Relaxed structures from a DFT study of Hf on B's site in Al7BN8 (Cm)

They can include metastable forms and reference structures, such as a clean host or a free molecule. Learned potentials proposed many of the starting structures, and made any amorphous part.

A periodic cell (Al42B5HfN48, charge -2, net moment 1 μB), relaxed in HSE06:
96
Lattice="9.7657 0 0.0055 4.8829 -9.1373 0.0027 -0.0177 0 -10.5579" pbc="T T T"
Al 9.743 -0.013 -10.551
Al 9.87 -9.129 -10.535
Al 4.974 -6.097 -10.54
N 12.872 -6.081 -10.52
N 3.103 -0.017 -10.485
Al 7.385 -1.556 -9.755
Al 7.324 -7.609 -9.666
N 10.4 -7.583 -9.668
Al 7.361 -4.53 -9.711
Al 2.453 -1.576 -9.711
N 5.524 -1.554 -9.714
N 5.44 -7.637 -9.619
Al 12.258 -7.577 -9.644
Al 2.476 -4.607 -9.634
N 5.473 -4.551 -9.643
N 10.362 -4.599 -9.618
N 10.338 -1.532 -9.633
N 8.084 -7.348 -7.958
N 3.195 -1.816 -8.005
Al 9.951 -7.522 -7.893
Al 4.936 -4.609 -7.868
N 7.904 -4.375 -7.869
Al 5.071 -1.63 -7.939
N 7.818 -1.633 -7.881
Al 9.727 -1.56 -7.864
Al 4.855 -7.611 -7.848
N 12.705 -7.497 -7.764
N 3.026 -4.794 -7.78
Al 9.81 -4.54 -7.848
B 7.334 -3.062 -7.075
Hf 2.73 -0.021 -7.094
N 5.539 -6.115 -6.999
N 10.609 -6.05 -6.973
B 12.218 -6.099 -6.973
Al 7.382 -5.936 -6.963
Al 2.484 -3.187 -6.97
N 5.706 -3.105 -7.033
N 10.413 -3.037 -6.977
N 0.539 -0.018 -6.995
N 5.377 -0.017 -6.988
Al 7.331 -0.039 -6.948
N 7.843 -3.043 -5.622
N 12.768 -6.108 -5.388
Al 4.903 -6.096 -5.262
Al 5.035 -3.058 -5.257
N 7.993 -6.052 -5.219
Al 9.875 -6.083 -5.231
N 3.132 -3.04 -5.248
Al 9.702 -3.043 -5.223
N 7.92 -0.054 -5.197
Al 0.036 -0.013 -5.213
Al 4.952 -0.018 -5.135
N 7.959 -9.127 -4.985
Al 2.508 -4.554 -4.35
N 5.518 -4.599 -4.361
N 10.403 -4.555 -4.359
Al 12.267 -7.652 -4.322
N 5.471 -7.602 -4.331
N 10.399 -7.604 -4.319
Al 7.444 -4.445 -4.272
Al 7.447 -1.664 -4.252
N 5.54 -1.551 -4.325
N 10.38 -1.534 -4.341
Al 7.36 -7.523 -4.236
Al 2.485 -1.59 -4.242
Al 5.001 -4.582 -2.58
Al 9.744 -4.523 -2.6
Al 9.74 -1.575 -2.576
Al 5 -1.548 -2.553
Al 4.932 -7.655 -2.545
N 12.791 -7.677 -2.487
Al 9.821 -7.569 -2.545
N 3.07 -4.444 -2.525
N 7.912 -7.523 -2.431
N 7.861 -4.92 -2.421
N 3.067 -1.71 -2.444
N 7.865 -1.173 -2.397
Al 7.466 -3.059 -1.913
N 10.558 -9.095 -1.719
B 12.219 -9.065 -1.692
B 7.348 -6.155 -1.675
N 5.676 -6.14 -1.711
N 10.414 -6.043 -1.712
Al 12.251 -6.047 -1.695
B 2.485 -3.073 -1.71
N 5.59 -3.07 -1.729
N 10.633 -3.059 -1.721
N 0.659 -0.044 -1.711
Al 2.499 -0.047 -1.686
N 2.997 -3.098 -0.156
N 12.76 -9.088 -0.092
N 7.848 -6.112 -0.114
N 8.025 -3.06 -0.075
Al 9.747 -6.086 -0.004
Al 4.901 -3.062 -0.037
Al 9.886 -3.072 -0.004

A periodic cell (Al42B5HfN48, net moment 1 μB), relaxed in HSE06:
96
Lattice="9.7657 0 0.0055 4.8829 -9.1373 0.0027 -0.0177 0 -10.5579" pbc="T T T"
Al 5.003 -6.089 -10.535
N 12.9 -6.125 -10.526
Al 9.886 -3.064 -10.533
N 8.018 -3.027 -10.528
N 3.128 -0.007 -10.502
Al 5.023 -0.007 -10.548
Al 9.726 -0.008 -10.509
Al 7.374 -7.565 -9.741
N 10.412 -7.595 -9.679
Al 2.493 -1.588 -9.744
N 5.529 -1.557 -9.684
Al 7.407 -1.496 -9.652
Al 12.29 -7.655 -9.648
N 5.505 -7.624 -9.632
Al 2.485 -4.645 -9.639
N 10.367 -4.604 -9.618
N 5.486 -4.548 -9.621
Al 7.369 -4.506 -9.635
N 10.39 -1.528 -9.63
N 8.051 -7.41 -7.985
N 3.171 -1.74 -7.987
Al 4.803 -7.615 -7.895
Al 9.955 -7.529 -7.905
Al 5.075 -1.625 -7.909
Al 9.685 -1.537 -7.895
N 3.018 -4.759 -7.787
Al 4.928 -4.62 -7.85
Al 9.812 -4.533 -7.846
N 7.904 -4.392 -7.782
N 12.677 -7.401 -7.738
N 7.792 -1.749 -7.742
N 5.521 -6.141 -7.001
B 12.198 -6.065 -6.978
Al 7.359 -5.986 -6.987
N 10.578 -6.036 -6.977
Al 2.475 -3.165 -6.991
N 5.695 -3.118 -6.979
B 7.314 -3.085 -6.98
N 10.404 -3.009 -6.999
N 0.577 -0.007 -6.992
Hf 2.629 -0.004 -7.021
N 5.382 -0.008 -6.992
Al 7.344 -0.006 -7.038
N 12.744 -6.077 -5.378
N 7.862 -3.072 -5.381
Al 4.872 -6.11 -5.275
N 3.104 -3.036 -5.253
Al 9.755 -3.042 -5.273
N 7.919 -0.007 -5.263
N 7.987 -6.115 -5.249
Al 9.874 -6.08 -5.241
Al 4.991 -3.072 -5.244
Al 0.017 -0.007 -5.204
Al 4.976 -0.006 -5.158
N 3.085 -0.007 -5.019
Al 12.258 -7.623 -4.358
N 5.488 -4.616 -4.353
Al 7.37 -4.603 -4.351
Al 2.488 -4.547 -4.353
N 10.372 -4.535 -4.351
Al 7.376 -1.527 -4.361
N 5.479 -7.608 -4.336
N 10.392 -7.6 -4.328
N 5.51 -1.551 -4.332
N 10.362 -1.543 -4.334
Al 7.359 -7.541 -4.237
Al 2.476 -1.611 -4.239
Al 9.845 -7.593 -2.555
Al 4.96 -4.572 -2.575
Al 9.842 -4.579 -2.573
Al 4.962 -1.559 -2.559
N 12.806 -7.746 -2.535
Al 4.95 -7.637 -2.547
N 7.926 -4.693 -2.52
N 3.043 -4.457 -2.522
Al 9.833 -1.516 -2.545
N 7.924 -1.404 -2.537
N 7.925 -7.452 -2.444
N 3.043 -1.698 -2.447
N 5.695 -0.007 -1.763
B 7.346 -0.006 -1.76
N 5.713 -6.092 -1.728
B 7.356 -6.067 -1.702
N 10.441 -6.083 -1.71
Al 12.278 -6.109 -1.694
B 2.474 -3.085 -1.705
N 5.559 -3.068 -1.712
N 10.596 -3.059 -1.726
Al 7.396 -3.042 -1.697
N 0.671 -0.007 -1.689
Al 2.508 -0.007 -1.679
N 7.859 -0.007 -0.251
N 7.879 -6.035 -0.161
N 2.997 -3.118 -0.163
Al 9.782 -6.088 0
Al 4.9 -3.065 -0.003

A periodic cell (Al42B5HfN48, charge +1), relaxed in DD-RSH-CAM:
96
Lattice="9.7657 0 0.0055 4.8829 -9.1373 0.0027 -0.0177 0 -10.5579" pbc="T T T"
Al 5.002 -6.081 -10.545
N 12.901 -6.096 -10.54
Al 9.885 -3.058 -10.542
N 8.018 -3.043 -10.543
N 3.116 -0.001 -10.504
Al 5.006 -0.001 -10.545
Al 7.365 -7.561 -9.745
N 10.398 -7.585 -9.684
Al 12.257 -7.59 -9.686
Al 2.483 -4.628 -9.65
Al 2.482 -1.579 -9.748
N 5.515 -1.554 -9.687
Al 7.374 -1.549 -9.689
N 5.484 -7.631 -9.63
N 10.368 -4.595 -9.624
N 5.485 -4.544 -9.626
Al 7.366 -4.511 -9.647
N 10.367 -1.508 -9.627
N 8.039 -7.407 -7.986
N 3.157 -1.732 -7.988
Al 4.846 -7.569 -7.878
Al 9.937 -7.527 -7.913
Al 4.943 -4.599 -7.856
Al 9.826 -4.541 -7.853
Al 5.054 -1.613 -7.915
Al 9.729 -1.571 -7.876
N 12.715 -7.498 -7.805
N 3.03 -4.776 -7.796
N 7.914 -4.364 -7.793
N 7.831 -1.641 -7.809
N 5.539 -6.11 -6.999
N 10.6 -6.055 -6.992
B 12.211 -6.088 -6.996
Al 7.375 -5.964 -6.99
Al 2.492 -3.175 -6.993
N 5.717 -3.084 -6.996
B 7.328 -3.051 -6.998
N 10.422 -3.029 -6.996
N 0.567 -0.001 -7.017
Hf 2.627 -0.001 -7.02
N 5.377 -0.001 -6.992
Al 7.316 -0.001 -6.973
N 12.755 -6.096 -5.401
N 7.873 -3.043 -5.404
Al 4.883 -6.097 -5.275
N 8.002 -6.105 -5.259
N 3.12 -3.035 -5.261
Al 9.766 -3.042 -5.273
Al 9.89 -6.083 -5.246
Al 5.007 -3.056 -5.249
Al 0.023 -0.001 -5.21
Al 4.966 -0.001 -5.151
N 7.926 -0.001 -5.237
N 3.08 -0.001 -5.034
N 5.5 -4.602 -4.363
Al 7.381 -4.591 -4.367
Al 2.498 -4.548 -4.37
N 10.383 -4.537 -4.36
N 5.484 -7.6 -4.346
N 10.4 -7.6 -4.324
Al 12.262 -7.622 -4.338
N 5.517 -1.539 -4.326
Al 7.38 -1.517 -4.34
N 10.367 -1.539 -4.344
Al 7.368 -7.531 -4.245
Al 2.485 -1.608 -4.248
Al 4.958 -7.625 -2.558
Al 9.854 -7.586 -2.551
Al 4.967 -4.565 -2.585
Al 9.849 -4.575 -2.583
Al 4.971 -1.553 -2.554
Al 9.841 -1.514 -2.555
N 12.812 -7.747 -2.506
N 7.933 -7.452 -2.454
N 7.931 -4.688 -2.536
N 3.049 -4.451 -2.539
N 3.049 -1.688 -2.457
N 7.931 -1.393 -2.508
N 5.718 -6.087 -1.735
B 7.358 -6.065 -1.711
N 10.445 -6.073 -1.713
Al 12.279 -6.087 -1.703
B 2.475 -3.074 -1.714
N 5.563 -3.065 -1.716
Al 7.397 -3.052 -1.706
N 10.601 -3.051 -1.732
N 0.682 0 -1.713
Al 2.516 -0.001 -1.69
N 5.713 0 -1.741
B 7.352 -0.001 -1.723
N 7.873 -6.037 -0.163
N 2.99 -3.103 -0.165
N 7.889 -0.001 -0.136
Al 9.774 -6.075 -0.012
Al 4.891 -3.065 -0.015
Al 0.017 -0.001 -0.002

A periodic cell (Al42B5HfN48, net moment 1 μB), relaxed in DD-RSH-CAM:
96
Lattice="9.7657 0 0.0055 4.8829 -9.1373 0.0027 -0.0177 0 -10.5579" pbc="T T T"
Al 5 -6.088 -10.536
N 12.897 -6.126 -10.524
Al 9.883 -3.064 -10.533
N 8.014 -3.025 -10.526
N 3.126 -0.007 -10.501
Al 5.022 -0.007 -10.547
Al 9.726 -0.007 -10.51
Al 7.372 -7.565 -9.739
N 10.411 -7.595 -9.679
Al 2.49 -1.588 -9.742
N 5.528 -1.556 -9.682
Al 7.405 -1.492 -9.652
Al 12.288 -7.659 -9.648
N 5.503 -7.622 -9.632
Al 2.482 -4.646 -9.64
N 10.365 -4.604 -9.618
N 5.483 -4.548 -9.62
Al 7.366 -4.505 -9.637
N 10.387 -1.529 -9.629
N 8.049 -7.417 -7.981
N 3.169 -1.735 -7.985
Al 4.803 -7.613 -7.893
Al 9.955 -7.527 -7.905
Al 5.073 -1.624 -7.907
Al 9.685 -1.538 -7.891
N 3.018 -4.752 -7.788
Al 4.929 -4.62 -7.848
Al 9.812 -4.533 -7.845
N 7.903 -4.399 -7.784
N 12.68 -7.397 -7.737
N 7.795 -1.753 -7.74
N 5.523 -6.14 -7
B 12.2 -6.063 -6.981
Al 7.36 -5.989 -6.988
N 10.578 -6.036 -6.978
Al 2.477 -3.161 -6.991
N 5.696 -3.117 -6.981
B 7.317 -3.087 -6.983
N 10.405 -3.011 -6.998
N 0.578 -0.007 -6.992
Hf 2.63 -0.01 -7.019
N 5.387 -0.006 -6.993
Al 7.352 -0.006 -7.041
N 12.747 -6.076 -5.377
N 7.865 -3.074 -5.38
Al 4.873 -6.108 -5.274
N 3.104 -3.036 -5.251
Al 9.756 -3.043 -5.272
N 7.918 -0.007 -5.261
N 7.987 -6.116 -5.248
Al 9.875 -6.081 -5.242
Al 4.992 -3.071 -5.245
Al 0.016 -0.007 -5.206
Al 4.976 -0.007 -5.159
N 3.087 -0.006 -5.024
Al 12.257 -7.623 -4.36
N 5.49 -4.613 -4.352
Al 7.371 -4.603 -4.35
Al 2.488 -4.548 -4.353
Al 7.375 -1.528 -4.363
N 5.479 -7.608 -4.337
N 10.393 -7.601 -4.329
N 10.372 -4.538 -4.35
N 5.511 -1.55 -4.332
N 10.362 -1.543 -4.334
Al 7.36 -7.544 -4.238
Al 2.478 -1.607 -4.241
Al 9.846 -7.592 -2.556
Al 4.961 -4.572 -2.575
Al 9.843 -4.579 -2.572
Al 4.963 -1.56 -2.559
N 12.805 -7.743 -2.538
Al 4.949 -7.636 -2.549
N 7.926 -4.694 -2.52
N 3.043 -4.457 -2.523
N 3.042 -1.696 -2.451
Al 9.832 -1.515 -2.546
N 7.923 -1.408 -2.541
N 7.925 -7.455 -2.447
N 5.693 -0.006 -1.763
B 7.347 -0.006 -1.76
N 5.713 -6.093 -1.727
B 7.357 -6.069 -1.699
N 10.443 -6.083 -1.71
Al 12.279 -6.108 -1.693
B 2.476 -3.083 -1.702
N 5.56 -3.068 -1.713
N 10.596 -3.058 -1.725
Al 7.396 -3.043 -1.696
N 0.67 -0.007 -1.691
Al 2.505 -0.007 -1.676
N 7.86 -0.006 -0.256
N 7.88 -6.038 -0.157
N 2.998 -3.115 -0.16
Al 9.783 -6.088 -0.002
Al 4.901 -3.064 -0.005

A periodic cell (Al42B5HfN48, charge -1), relaxed in DD-RSH-CAM:
96
Lattice="9.7657 0 0.0055 4.8829 -9.1373 0.0027 -0.0177 0 -10.5579" pbc="T T T"
Al 9.781 -6.087 -10.55
Al 4.899 -3.052 -10.553
Al 5.047 -0.001 -10.55
Al 5.001 -6.088 -10.525
N 12.9 -6.15 -10.505
Al 9.883 -3.05 -10.522
N 8.017 -2.987 -10.507
N 3.141 -0.001 -10.499
Al 9.696 -0.001 -10.489
Al 7.386 -7.556 -9.734
N 10.425 -7.592 -9.676
Al 2.505 -1.583 -9.737
N 5.542 -1.547 -9.68
Al 12.323 -7.742 -9.597
N 5.523 -7.614 -9.63
Al 2.49 -4.657 -9.631
N 10.371 -4.596 -9.613
N 5.489 -4.543 -9.616
Al 7.374 -4.48 -9.627
N 10.406 -1.525 -9.626
Al 7.439 -1.395 -9.6
N 8.065 -7.417 -7.978
N 3.187 -1.723 -7.981
Al 4.772 -7.626 -7.901
Al 9.985 -7.517 -7.9
Al 5.105 -1.622 -7.902
Al 9.652 -1.511 -7.899
N 3.02 -4.714 -7.78
Al 4.927 -4.621 -7.842
Al 9.811 -4.519 -7.839
N 7.906 -4.424 -7.775
N 12.667 -7.297 -7.68
N 7.78 -1.839 -7.682
Al 7.4 0.001 -7.152
N 5.521 -6.145 -6.998
Al 7.359 -6.002 -6.984
N 10.57 -6.007 -6.963
B 12.206 -6.021 -6.961
Al 2.476 -3.136 -6.988
N 5.688 -3.134 -6.966
B 7.322 -3.116 -6.962
N 10.403 -2.992 -6.996
N 0.597 0 -6.985
Hf 2.645 -0.002 -7.014
N 5.394 0 -7
N 12.751 -6.041 -5.353
N 7.868 -3.095 -5.357
Al 4.874 -6.102 -5.272
Al 9.757 -3.035 -5.27
N 7.918 0 -5.302
N 7.983 -6.112 -5.237
Al 9.871 -6.067 -5.237
Al 4.988 -3.072 -5.239
N 3.1 -3.026 -5.24
Al 0.013 0 -5.212
Al 4.995 -0.001 -5.173
N 3.1 0 -5.017
Al 12.262 -7.614 -4.393
Al 7.379 -1.524 -4.396
N 5.484 -7.605 -4.335
N 10.396 -7.591 -4.337
N 5.489 -4.611 -4.339
Al 7.37 -4.603 -4.331
Al 2.487 -4.535 -4.333
N 10.371 -4.527 -4.336
N 5.514 -1.548 -4.34
N 10.367 -1.533 -4.332
Al 7.363 -7.544 -4.234
Al 2.48 -1.595 -4.237
N 12.809 -7.726 -2.578
Al 9.849 -7.586 -2.563
Al 4.962 -4.566 -2.561
Al 9.845 -4.572 -2.559
Al 4.966 -1.553 -2.566
N 7.927 -1.411 -2.581
Al 4.949 -7.633 -2.547
N 7.927 -4.686 -2.501
N 3.045 -4.451 -2.505
Al 9.833 -1.506 -2.544
N 7.928 -7.447 -2.444
N 3.045 -1.691 -2.447
N 5.684 0 -1.786
B 7.356 0 -1.804
N 5.715 -6.087 -1.719
B 7.364 -6.056 -1.688
N 10.448 -6.08 -1.708
Al 12.286 -6.121 -1.678
B 2.482 -3.082 -1.692
N 5.565 -3.057 -1.711
N 10.598 -3.051 -1.717
Al 7.403 -3.016 -1.681
N 0.673 0 -1.683
Al 2.508 0 -1.667
N 7.851 0 -0.362
N 7.891 -6.024 -0.151
N 3.009 -3.115 -0.154

A periodic cell (Al42B5HfN48, charge -2, net moment 1 μB), relaxed in DD-RSH-CAM:
96
Lattice="9.7657 0 0.0055 4.8829 -9.1373 0.0027 -0.0177 0 -10.5579" pbc="T T T"
Al 9.869 -9.129 -10.533
Al 4.972 -6.097 -10.539
N 12.871 -6.083 -10.521
N 3.101 -0.015 -10.477
Al 9.751 -0.013 -10.549
Al 7.382 -1.555 -9.753
Al 7.331 -7.6 -9.666
N 10.398 -7.582 -9.669
Al 7.359 -4.529 -9.709
Al 2.458 -1.582 -9.711
N 5.521 -1.554 -9.713
N 5.449 -7.634 -9.619
Al 12.254 -7.578 -9.648
Al 2.474 -4.612 -9.637
N 5.471 -4.552 -9.643
N 10.361 -4.599 -9.618
N 10.345 -1.532 -9.63
N 8.075 -7.348 -7.956
N 3.188 -1.821 -8.005
Al 9.942 -7.521 -7.896
Al 4.937 -4.611 -7.866
N 7.903 -4.38 -7.867
Al 5.064 -1.632 -7.94
N 7.82 -1.634 -7.883
Al 9.728 -1.558 -7.861
Al 4.858 -7.611 -7.849
N 12.708 -7.498 -7.77
N 3.024 -4.791 -7.782
Al 9.81 -4.536 -7.847
B 7.336 -3.066 -7.069
Hf 2.735 -0.024 -7.096
N 5.536 -6.114 -6.998
N 10.608 -6.051 -6.977
B 12.217 -6.099 -6.976
Al 7.376 -5.94 -6.962
Al 2.48 -3.187 -6.968
N 5.704 -3.103 -7.034
N 10.411 -3.036 -6.977
N 0.529 -0.015 -7.001
N 5.37 -0.017 -6.992
Al 7.328 -0.04 -6.951
N 7.845 -3.045 -5.619
N 12.769 -6.107 -5.387
Al 4.905 -6.093 -5.262
Al 5.035 -3.058 -5.258
N 7.998 -6.061 -5.222
Al 9.879 -6.084 -5.231
N 3.133 -3.037 -5.248
Al 9.704 -3.043 -5.225
Al 0.038 -0.012 -5.221
N 7.922 -0.049 -5.203
Al 4.951 -0.018 -5.135
N 7.966 -9.128 -4.978
Al 2.505 -4.55 -4.353
N 5.517 -4.597 -4.36
N 10.402 -4.556 -4.359
Al 12.265 -7.654 -4.324
N 5.471 -7.601 -4.332
N 10.4 -7.604 -4.318
Al 7.444 -4.454 -4.276
Al 7.444 -1.658 -4.257
N 5.537 -1.552 -4.324
N 10.379 -1.531 -4.344
Al 7.362 -7.531 -4.235
Al 2.483 -1.584 -4.243
Al 4.999 -4.582 -2.581
Al 9.75 -4.526 -2.601
Al 9.744 -1.57 -2.579
Al 5 -1.548 -2.554
Al 4.934 -7.653 -2.547
N 12.793 -7.676 -2.489
Al 9.825 -7.569 -2.546
N 3.068 -4.447 -2.526
N 7.914 -7.523 -2.427
N 7.865 -4.916 -2.422
N 3.063 -1.708 -2.442
N 7.869 -1.18 -2.398
Al 7.462 -3.06 -1.904
N 10.559 -9.095 -1.717
B 12.226 -9.074 -1.695
N 5.677 -6.138 -1.708
B 7.355 -6.148 -1.676
N 10.415 -6.044 -1.712
Al 12.251 -6.049 -1.696
B 2.483 -3.071 -1.707
N 5.586 -3.07 -1.732
N 10.628 -3.058 -1.715
N 0.657 -0.041 -1.712
Al 2.494 -0.044 -1.68
N 2.999 -3.098 -0.154
N 12.765 -9.09 -0.089
N 7.852 -6.111 -0.113
N 8.025 -3.06 -0.066
Al 9.751 -6.084 -0.006
Al 4.905 -3.064 -0.04
Al 9.884 -3.069 0.002

A periodic cell (Al42B5HfN48, charge -3), relaxed in DD-RSH-CAM:
96
Lattice="9.7657 0 0.0055 4.8829 -9.1373 0.0027 -0.0177 0 -10.5579" pbc="T T T"
Al 5.015 -0.019 -10.553
N 7.996 -9.126 -10.485
Al 14.564 -9.132 -10.491
N 7.989 -3.012 -10.503
Al 9.857 -3.039 -10.529
Al 12.312 -7.713 -9.67
N 10.416 -7.601 -9.7
Al 7.383 -7.544 -9.727
Al 2.493 -4.646 -9.703
Al 2.487 -1.565 -9.713
N 5.519 -1.562 -9.673
N 5.521 -7.604 -9.629
N 5.484 -4.553 -9.617
N 10.369 -4.589 -9.639
Al 7.366 -4.504 -9.626
N 10.392 -1.522 -9.627
Al 7.418 -1.434 -9.594
N 8.058 -7.412 -7.973
N 3.177 -1.711 -7.959
Al 4.752 -7.636 -7.91
Al 9.978 -7.515 -7.921
N 3.005 -4.696 -7.853
Al 9.802 -4.513 -7.862
Al 5.091 -1.625 -7.896
Al 9.628 -1.481 -7.907
N 12.64 -7.298 -7.769
Al 4.909 -4.637 -7.845
N 7.893 -4.43 -7.774
N 7.759 -1.845 -7.681
Al 12.288 -9.121 -7.146
Hf 7.522 -9.131 -6.996
N 10.28 -9.132 -7.007
N 5.498 -6.153 -6.98
Al 7.337 -6.004 -6.968
N 10.541 -6.002 -7.006
B 12.197 -6.015 -7.027
Al 2.469 -3.151 -6.986
N 5.673 -3.139 -6.969
B 7.31 -3.122 -6.956
N 10.392 -2.985 -7.011
N 0.601 0 -6.973
N 12.704 -6.03 -5.541
N 7.872 -3.09 -5.365
N 12.795 -9.109 -5.295
Al 9.766 -3.04 -5.272
Al 4.89 -9.134 -5.203
Al 9.898 -9.128 -5.167
Al 4.813 -6.1 -5.211
N 7.991 -6.114 -5.235
Al 9.891 -6.064 -5.25
N 3.092 -3.05 -5.234
Al 4.978 -3.073 -5.237
N 3.116 -0.005 -5.014
N 5.513 -4.588 -4.358
N 10.386 -4.528 -4.35
Al 7.378 -1.513 -4.388
N 5.508 -7.626 -4.349
N 10.411 -7.583 -4.346
Al 12.308 -7.523 -4.329
Al 2.539 -4.631 -4.279
Al 7.376 -4.601 -4.323
N 5.51 -1.546 -4.342
N 10.357 -1.533 -4.331
Al 7.371 -7.547 -4.22
Al 2.473 -1.607 -4.229
Al 9.891 -7.6 -2.562
Al 4.829 -7.533 -2.588
Al 4.838 -4.674 -2.604
Al 9.887 -4.558 -2.565
Al 4.933 -1.587 -2.563
N 7.902 -1.492 -2.571
N 12.711 -7.973 -2.508
N 7.961 -4.701 -2.502
Al 9.798 -1.471 -2.537
N 7.961 -7.441 -2.439
N 2.955 -4.218 -2.434
N 3.015 -1.607 -2.439
Al 12.379 -6.112 -1.89
N 5.639 -0.055 -1.766
B 7.324 -0.081 -1.784
N 5.514 -9.081 -1.693
Al 7.353 -9.087 -1.666
N 5.797 -6.086 -1.7
B 7.389 -6.057 -1.687
N 10.493 -6.079 -1.737
N 5.529 -3.115 -1.734
Al 7.371 -3.076 -1.692
B 2.452 -2.991 -1.683
N 10.551 -2.995 -1.705
N 7.823 -0.065 -0.313
N 7.928 -6.027 -0.139
N 2.996 -3.061 -0.128
Al 5.023 -6.09 0.003
Al 9.831 -6.086 -0.03
N 12.921 -6.142 -0.042
Al 4.9 -3.066 -0.015

A periodic cell (Al42B5HfN48, net moment 1 μB), relaxed in DD-RSH-CAM:
96
Lattice="9.7657 0 0.0055 4.8829 -9.1373 0.0027 -0.0177 0 -10.5579" pbc="T T T"
Al 0 -0.001 -10.554
Al 4.994 -6.075 -10.546
N 12.894 -6.086 -10.541
N 8.011 -3.053 -10.544
Al 9.877 -3.064 -10.543
N 3.121 -0.001 -10.503
Al 5.008 -0.001 -10.543
Al 7.345 -7.573 -9.721
N 10.416 -7.586 -9.693
Al 12.271 -7.588 -9.682
Al 2.463 -1.566 -9.722
N 5.533 -1.553 -9.696
Al 7.388 -1.551 -9.685
N 5.463 -7.619 -9.641
Al 2.479 -4.618 -9.646
N 10.362 -4.6 -9.623
N 5.479 -4.538 -9.626
Al 7.362 -4.52 -9.643
N 10.347 -1.52 -9.638
N 8.085 -7.324 -8.016
N 3.203 -1.814 -8.017
Al 4.863 -7.602 -7.868
Al 9.954 -7.509 -7.922
Al 4.938 -4.603 -7.853
Al 9.822 -4.537 -7.85
Al 5.07 -1.629 -7.925
Al 9.747 -1.537 -7.866
N 12.714 -7.493 -7.802
N 3.029 -4.786 -7.792
N 7.913 -4.353 -7.789
N 7.83 -1.645 -7.805
Hf 7.632 -9.136 -7.117
N 5.538 -6.112 -7.001
B 12.216 -6.087 -6.999
Al 7.376 -5.96 -6.99
N 10.611 -6.046 -6.987
Al 2.493 -3.178 -6.994
N 5.728 -3.093 -6.991
B 7.333 -3.053 -7.001
N 10.421 -3.027 -6.999
N 0.546 -0.001 -7.006
N 5.369 -0.001 -6.997
Al 7.325 -0.001 -6.969
N 12.758 -6.096 -5.394
N 7.876 -3.043 -5.398
Al 4.884 -6.101 -5.278
N 7.999 -6.103 -5.254
Al 5.004 -3.053 -5.252
N 3.117 -3.036 -5.257
Al 9.768 -3.038 -5.275
Al 9.887 -6.087 -5.248
Al 0.047 -0.001 -5.232
N 7.928 -0.001 -5.229
Al 4.926 -0.001 -5.148
N 3.068 -0.001 -4.985
N 5.499 -4.6 -4.364
Al 7.38 -4.592 -4.366
Al 2.497 -4.547 -4.369
N 10.381 -4.539 -4.361
N 5.472 -7.595 -4.339
Al 7.357 -7.551 -4.253
N 10.401 -7.601 -4.325
Al 12.263 -7.626 -4.339
Al 2.475 -1.589 -4.256
N 5.519 -1.539 -4.328
Al 7.38 -1.513 -4.341
N 10.356 -1.543 -4.337
Al 4.954 -7.626 -2.558
Al 9.845 -7.585 -2.556
Al 4.963 -4.565 -2.587
Al 9.845 -4.574 -2.585
Al 4.962 -1.554 -2.559
Al 9.838 -1.513 -2.555
N 12.808 -7.747 -2.5
N 7.925 -7.44 -2.45
N 7.929 -4.683 -2.535
N 3.046 -4.456 -2.538
N 3.042 -1.699 -2.453
N 7.926 -1.392 -2.502
N 5.71 -6.085 -1.735
B 7.357 -6.073 -1.706
N 10.438 -6.073 -1.713
Al 12.273 -6.087 -1.702
B 2.474 -3.066 -1.709
N 5.555 -3.065 -1.716
Al 7.39 -3.052 -1.705
N 10.593 -3.053 -1.732
N 0.68 0 -1.711
Al 2.517 -0.001 -1.693
N 5.708 0 -1.744
B 7.351 -0.001 -1.722
N 7.863 -6.046 -0.164
N 2.981 -3.093 -0.167
N 7.891 -0.001 -0.138
Al 9.765 -6.083 -0.009
Al 4.882 -3.056 -0.012
